Relaxed surfaces of PtSe2Tl6 (R-3)

Miller indices refer to the conventional cell with roughly a = 7.4 Å, c = 18.5 Å. A slab's termination, or an adsorbate's site, needn't be the most stable one. Unless it was free, the lattice is the bulk crystal's, which may come from another functional.

A (0001) slab (3 Pt, 6 Se and 18 Tl atoms), relaxed in r2SCAN+rVV10:
27
Lattice="7.292 0 0 -3.646 6.315 0 0 0 29.0028" pbc="T T F"
Tl -1.049 2.081 7.12
Tl 2.368 4.366 7.12
Tl -1.319 6.183 7.12
Pt 0 0 8.678
Se 3.646 2.105 8.695
Se 0 4.21 9.029
Tl 5.079 0.131 10.41
Tl 1.22 1.851 10.41
Tl 4.639 4.333 10.41
Tl -1.271 2.333 12.874
Tl 2.261 4.048 12.874
Tl -0.99 6.25 12.874
Se 0 0 14.309
Pt 0 4.21 14.501
Se 3.646 2.105 14.694
Tl 0.99 2.17 16.128
Tl -2.261 4.372 16.128
Tl 1.271 6.087 16.128
Tl 2.426 0.254 18.592
Tl 5.859 1.974 18.592
Tl 2.653 4.087 18.592
Se 0 4.21 19.974
Se 0 0 20.308
Pt 3.646 2.105 20.325
Tl 4.695 0.024 21.883
Tl 1.319 2.237 21.883
Tl 4.924 4.054 21.883

A (01-15) slab (4 Pt, 8 Se and 24 Tl atoms), relaxed in r2SCAN+rVV10:
36
Lattice="7.292 0 0 3.646 11.9584 0 0 0 28.1789" pbc="T T F"
Tl 6.193 9.245 7.349
Tl 2.322 7.091 8.253
Se 3.662 9.712 8.664
Tl 5.934 5.63 9.013
Pt 7.301 8.023 9.557
Tl 2.652 3.523 10.131
Tl 8.661 10.361 10.212
Se 3.62 6.237 10.92
Tl 5.066 8.885 11.054
Tl 5.996 1.574 11.174
Se 7.268 4.299 11.337
Tl 2.364 0.041 11.993
Tl 8.245 7.015 12.008
Pt 3.692 2.445 12.516
Tl 4.941 4.874 13.153
Tl 9.938 9.96 13.228
Se 7.294 0.76 13.787
Tl 1.432 3.42 13.869
Tl 5.86 8.033 14.31
Se 7.29 10.693 14.392
Tl 4.646 1.493 14.951
Tl 2.351 6.579 15.026
Pt 3.6 9.008 15.663
Tl 6.339 4.438 16.171
Tl 4.928 11.412 16.186
Se 7.316 7.155 16.841
Tl 8.588 9.879 17.005
Tl 2.226 2.568 17.125
Se 3.672 5.216 17.259
Tl 5.923 1.092 17.967
Tl 4.64 7.93 18.048
Pt 7.283 3.43 18.622
Tl 8.65 5.823 19.166
Se 3.63 1.741 19.515
Tl 4.97 4.362 19.925
Tl 1.099 2.208 20.83
